Relaxed structures: Fm-3m Rh(100) on Fd-3m MgRh2O4(100)

5 cells of Rh(100) on 1 of MgRh2O4(100), with [031] along [011]; the film is strained by +0.5% and +0.5% in the plane and −0.3% along its normal. The learned potential PET-MAD placed the film on the substrate, for up to three pairs of terminations. DFT then relaxed up to 6 Å on each side of the interface, with the rest of the substrate held and the rest of the film rigid, and the same atoms of each slab alone.

The interface (11 Mg, 44 O and 57 Rh atoms), relaxed in r2SCAN+rVV10:
112
Lattice="6.029 0 0 0 6.029 0 0 0 50.4" pbc="T T F"
O 1.213 0.339 6.996
Rh 2.657 1.122 7.708
O 4.456 1.802 7.663
Mg 5.794 0.157 8.281
Rh 4.557 2.853 9.41
O 3.095 4.239 9.4
O 0.013 4.351 9.408
Rh 1.586 2.942 9.458
O 0.091 1.558 9.614
O 3.018 1.564 9.603
Mg 2.998 5.821 10.529
O 1.377 3.05 11.496
O 4.663 3.058 11.48
Rh 0.003 4.541 11.529
Rh 0.015 1.52 11.597
O 1.392 0.005 11.671
O 4.65 0.009 11.652
Mg 3.034 3.009 12.621
O 0 1.392 13.622
O 0 4.637 13.622
Rh 1.507 0 13.704
Rh 4.522 0 13.704
O 3.015 1.392 13.785
O 3.015 4.637 13.785
Mg 0 3.015 14.769
O 1.623 0 15.754
O 4.407 0 15.754
Rh 3.015 1.507 15.835
Rh 3.015 4.522 15.835
O 1.623 3.015 15.917
O 4.407 3.015 15.917
Mg 0 0 16.901
O 3.015 1.623 17.885
O 3.015 4.407 17.885
O 0 1.623 18.048
Rh 1.507 3.015 17.967
Rh 4.522 3.015 17.967
O 0 4.407 18.048
Mg 3.015 0 19.033
O 1.392 3.015 20.017
O 4.637 3.015 20.017
Rh 0 1.507 20.098
Rh 0 4.522 20.098
O 1.392 0 20.18
O 4.637 0 20.18
Mg 3.015 3.015 21.164
O 0 1.392 22.148
O 0 4.637 22.148
Rh 1.507 0 22.23
Rh 4.522 0 22.23
O 3.015 1.392 22.311
O 3.015 4.637 22.311
Mg 0 3.015 23.296
O 1.623 0 24.28
O 4.407 0 24.28
Rh 3.015 1.507 24.361
O 1.623 3.015 24.443
O 4.407 3.015 24.443
Rh 3.015 4.522 24.361
Mg 6.024 0.013 25.447
O 3.027 1.651 26.401
O 3.027 4.404 26.409
Rh 1.522 3.022 26.496
Rh 4.541 3.023 26.495
O 0.018 1.665 26.573
O 0.021 4.382 26.562
Mg 3.091 0.026 27.525
O 1.366 0.029 28.538
O 4.759 0.023 28.459
O 1.419 3.034 28.528
O 4.705 3.036 28.532
Rh 0.029 1.486 28.636
Rh 0.019 4.575 28.6
Mg 3.057 3.248 29.545
O 3.093 5.027 30.356
Rh 1.342 5.889 30.515
O 3.345 1.997 30.966
Rh 1.891 1.7 32.238
Rh 5.625 0.449 32.278
Rh 4.475 2.858 32.295
Rh 0.723 4.06 32.27
Rh 3.239 5.218 32.272
Rh 3.775 1.047 34.137
Rh 0.162 2.265 34.133
Rh 2.564 3.47 34.132
Rh 4.975 4.679 34.126
Rh 1.373 5.891 34.122
Rh 5.588 0.463 36.017
Rh 1.966 1.664 36.009
Rh 4.368 2.884 36.018
Rh 0.771 4.075 35.999
Rh 3.175 5.293 35.997
Rh 3.778 1.067 37.894
Rh 0.161 2.272 37.894
Rh 2.572 3.478 37.894
Rh 4.984 4.684 37.894
Rh 1.367 5.89 37.894
Rh 5.587 0.464 39.78
Rh 1.969 1.67 39.78
Rh 4.381 2.876 39.78
Rh 0.764 4.082 39.78
Rh 3.175 5.288 39.78
Rh 3.779 1.066 41.666
Rh 0.161 2.272 41.666
Rh 2.573 3.478 41.666
Rh 4.984 4.683 41.666
Rh 1.367 5.889 41.666
Rh 5.591 0.464 43.462
Rh 1.973 1.669 43.462
Rh 4.385 2.875 43.462
Rh 0.767 4.081 43.462
Rh 3.179 5.287 43.462

The slab of Fd-3m MgRh2O4(100) alone (11 Mg, 44 O and 22 Rh atoms), relaxed in r2SCAN+rVV10:
77
Lattice="6.029 0 0 0 6.029 0 0 0 38.4" pbc="T T F"
O 1.213 0.339 7.151
O 4.456 1.802 7.818
Rh 2.657 1.122 7.863
Mg 5.794 0.157 8.435
Rh 1.586 2.942 9.613
Rh 4.557 2.853 9.565
O 3.095 4.239 9.555
O 0.013 4.351 9.563
O 0.091 1.558 9.768
O 3.018 1.564 9.757
Mg 2.998 5.821 10.683
O 4.663 3.058 11.634
O 1.377 3.05 11.65
Rh 0.003 4.541 11.683
O 1.392 0.005 11.825
O 4.65 0.009 11.807
Rh 0.015 1.52 11.752
Mg 3.034 3.009 12.776
O 0 1.392 13.777
O 0 4.637 13.777
Rh 1.507 0 13.858
Rh 4.522 0 13.858
O 3.015 1.392 13.939
O 3.015 4.637 13.939
Mg 0 3.015 14.924
O 1.623 0 15.908
O 4.407 0 15.908
Rh 3.015 1.507 15.989
Rh 3.015 4.522 15.989
O 1.623 3.015 16.071
O 4.407 3.015 16.071
Mg 0 0 17.055
O 3.015 1.623 18.04
O 3.015 4.407 18.04
Rh 1.507 3.015 18.121
Rh 4.522 3.015 18.121
O 0 1.623 18.203
O 0 4.407 18.203
Mg 3.015 0 19.187
O 1.392 3.015 20.171
O 4.637 3.015 20.171
O 1.392 0 20.334
O 4.637 0 20.334
Rh 0 1.507 20.253
Rh 0 4.522 20.253
Mg 3.015 3.015 21.319
O 0 1.392 22.303
O 0 4.637 22.303
Rh 1.507 0 22.384
Rh 4.522 0 22.384
O 3.015 1.392 22.466
O 3.015 4.637 22.466
Mg 0 3.015 23.45
O 1.623 0 24.434
O 4.407 0 24.434
Rh 3.015 1.507 24.516
Rh 3.015 4.522 24.516
O 1.623 3.015 24.597
O 4.407 3.015 24.597
Mg 0.006 6.012 25.601
O 3.012 1.629 26.549
Rh 1.499 3.001 26.626
O 3.001 4.391 26.561
O 5.992 1.652 26.706
Rh 4.507 3.017 26.692
O 5.992 4.385 26.801
Mg 3.232 6.028 27.663
O 1.477 2.912 28.606
Rh 0.092 1.406 28.747
O 1.49 6.01 28.658
O 4.708 2.996 28.81
Rh 0.186 4.478 28.829
O 4.832 5.934 28.767
Mg 2.913 3.149 29.948
Rh 1.551 0.341 30.57
O 1.47 4.482 30.655
O 2.556 1.658 31.199

The strained slab of Fm-3m Rh(100) alone (35 Rh atoms), relaxed in r2SCAN+rVV10:
35
Lattice="6.029 0 0 0 6.029 0 0 0 25.6" pbc="T T F"
Rh 0.298 0.717 7.233
Rh 3.916 1.922 7.233
Rh 1.504 3.128 7.233
Rh 5.121 4.334 7.233
Rh 2.71 5.54 7.233
Rh 4.516 0.114 9.028
Rh 2.104 1.32 9.028
Rh 5.722 2.526 9.028
Rh 3.31 3.732 9.028
Rh 0.899 4.937 9.028
Rh 0.296 0.719 10.914
Rh 3.913 1.925 10.914
Rh 1.502 3.131 10.914
Rh 5.119 4.336 10.914
Rh 2.707 5.542 10.914
Rh 4.517 0.117 12.799
Rh 2.105 1.322 12.799
Rh 5.723 2.528 12.799
Rh 3.311 3.734 12.799
Rh 0.9 4.94 12.799
Rh 0.297 0.719 14.686
Rh 3.914 1.925 14.686
Rh 1.502 3.131 14.686
Rh 5.12 4.336 14.686
Rh 2.708 5.542 14.686
Rh 4.517 0.117 16.572
Rh 2.106 1.323 16.572
Rh 5.723 2.529 16.572
Rh 3.312 3.735 16.572
Rh 0.9 4.941 16.572
Rh 0.3 0.72 18.367
Rh 3.918 1.926 18.367
Rh 1.506 3.131 18.367
Rh 5.124 4.337 18.367
Rh 2.712 5.543 18.367

The interface (11 Mg, 44 O and 57 Rh atoms), relaxed in r2SCAN+rVV10:
112
Lattice="6.029 0 0 0 6.029 0 0 0 50.4" pbc="T T F"
O 4.646 0.403 7.002
Rh 3.31 1.569 7.418
O 1.822 2.651 7.513
Mg 5.857 5.991 8.396
O 3.011 1.567 9.409
Rh 4.463 2.939 9.423
Rh 1.51 2.958 9.385
O 5.999 4.333 9.438
O 6.012 1.563 9.502
O 2.999 4.285 9.481
Mg 2.999 5.911 10.505
Rh 6.028 1.499 11.538
O 1.368 3.013 11.486
O 4.668 3.011 11.474
Rh 6.025 4.514 11.524
O 1.373 6.025 11.621
O 4.634 6.024 11.618
Mg 3.006 3.018 12.588
O 0 1.392 13.581
O 0 4.637 13.581
Rh 1.507 0 13.662
Rh 4.522 0 13.662
O 3.015 1.392 13.744
O 3.015 4.637 13.744
Mg 0 3.015 14.728
O 1.623 0 15.713
O 4.407 0 15.713
Rh 3.015 1.507 15.794
Rh 3.015 4.522 15.794
O 1.623 3.015 15.875
O 4.407 3.015 15.875
Mg 0 0 16.86
O 3.015 1.623 17.844
O 3.015 4.407 17.844
Rh 1.507 3.015 17.925
Rh 4.522 3.015 17.925
O 0 1.623 18.007
O 0 4.407 18.007
Mg 3.015 0 18.991
O 1.392 3.015 19.976
O 4.637 3.015 19.976
O 1.392 0 20.139
O 4.637 0 20.139
Rh 0 1.507 20.057
Rh 0 4.522 20.057
Mg 3.015 3.015 21.123
O 0 1.392 22.107
O 0 4.637 22.107
Rh 1.507 0 22.189
Rh 4.522 0 22.189
O 3.015 1.392 22.27
O 3.015 4.637 22.27
Mg 0 3.015 23.255
O 1.623 0 24.239
O 4.407 0 24.239
Rh 3.015 1.507 24.32
Rh 3.015 4.522 24.32
O 1.623 3.015 24.402
O 4.407 3.015 24.402
Mg 0.003 6.015 25.404
O 3.015 1.633 26.353
Rh 1.505 3.006 26.45
O 3.019 4.38 26.368
Rh 4.527 3.001 26.464
O 6.016 4.387 26.546
O 0.001 1.628 26.56
Mg 3.117 0.019 27.469
O 1.433 2.985 28.463
O 4.681 2.975 28.529
O 1.411 5.976 28.496
Rh 0.023 1.417 28.604
Rh 0.036 4.467 28.596
O 4.711 5.95 28.576
Mg 3.057 3.313 29.561
Rh 1.542 0.139 30.517
O 0.385 4.449 30.594
O 2.572 1.877 30.741
Rh 1.469 3.132 32.063
Rh 3.902 1.932 32.24
Rh 5.116 4.326 32.171
Rh 0.101 0.807 32.282
Rh 2.87 5.458 32.31
Rh 2.05 1.346 34.047
Rh 0.925 4.918 34.033
Rh 4.519 0.108 34.148
Rh 5.689 2.538 34.099
Rh 3.327 3.728 34.107
Rh 0.304 0.735 35.962
Rh 3.895 1.915 35.962
Rh 1.496 3.134 35.988
Rh 5.124 4.34 35.965
Rh 2.681 5.533 35.954
Rh 4.509 0.117 37.852
Rh 2.097 1.323 37.852
Rh 5.715 2.529 37.852
Rh 3.303 3.734 37.852
Rh 0.891 4.94 37.852
Rh 0.288 0.719 39.738
Rh 3.906 1.925 39.738
Rh 1.494 3.131 39.738
Rh 5.112 4.337 39.738
Rh 2.7 5.542 39.738
Rh 4.509 0.118 41.624
Rh 2.098 1.323 41.624
Rh 5.715 2.529 41.624
Rh 3.303 3.735 41.624
Rh 0.892 4.941 41.624
Rh 0.292 0.72 43.42
Rh 3.91 1.926 43.42
Rh 1.498 3.132 43.42
Rh 5.116 4.338 43.42
Rh 2.704 5.543 43.42

The slab of Fd-3m MgRh2O4(100) alone (11 Mg, 44 O and 22 Rh atoms), relaxed in r2SCAN+rVV10:
77
Lattice="6.029 0 0 0 6.029 0 0 0 38.4" pbc="T T F"
O 4.646 0.403 7.208
Rh 3.31 1.569 7.624
O 1.822 2.651 7.719
Mg 5.857 5.991 8.602
O 3.011 1.567 9.616
Rh 4.463 2.939 9.629
Rh 1.51 2.958 9.591
O 5.999 4.333 9.644
O 6.012 1.563 9.708
O 2.999 4.285 9.687
Mg 2.999 5.911 10.711
Rh 6.028 1.499 11.744
O 1.368 3.013 11.692
O 4.668 3.011 11.68
Rh 6.025 4.514 11.73
O 1.373 6.025 11.827
O 4.634 6.024 11.824
Mg 3.006 3.018 12.794
O 0 1.392 13.787
O 0 4.637 13.787
Rh 1.507 0 13.868
Rh 4.522 0 13.868
O 3.015 1.392 13.95
O 3.015 4.637 13.95
Mg 0 3.015 14.934
O 1.623 0 15.919
O 4.407 0 15.919
Rh 3.015 1.507 16
Rh 3.015 4.522 16
O 1.623 3.015 16.082
O 4.407 3.015 16.082
Mg 0 0 17.066
O 3.015 1.623 18.05
Rh 1.507 3.015 18.132
Rh 4.522 3.015 18.132
O 3.015 4.407 18.05
O 0 1.623 18.213
O 0 4.407 18.213
Mg 3.015 0 19.198
O 1.392 3.015 20.182
O 4.637 3.015 20.182
O 1.392 0 20.345
O 4.637 0 20.345
Rh 0 1.507 20.263
Rh 0 4.522 20.263
Mg 3.015 3.015 21.329
O 0 1.392 22.313
O 0 4.637 22.313
Rh 1.507 0 22.395
Rh 4.522 0 22.395
O 3.015 1.392 22.476
O 3.015 4.637 22.476
Mg 0 3.015 23.461
O 1.623 0 24.445
O 4.407 0 24.445
Rh 3.015 1.507 24.526
Rh 3.015 4.522 24.526
O 1.623 3.015 24.608
O 4.407 3.015 24.608
Mg 6.026 6.022 25.607
O 3.023 1.623 26.575
O 3.021 4.385 26.563
O 0.004 1.655 26.748
Rh 1.52 3.016 26.653
Rh 4.536 3.014 26.665
O 0.01 4.383 26.715
Mg 3.136 6.006 27.68
O 1.473 3.018 28.687
O 4.727 3.005 28.736
O 4.789 6.004 28.672
O 1.49 0.003 28.839
Rh 0.105 1.445 28.771
Rh 0.071 4.527 28.817
Mg 3.081 2.8 29.775
O 0.297 4.769 30.682
Rh 1.409 0.228 30.822
O 2.568 1.608 31.157
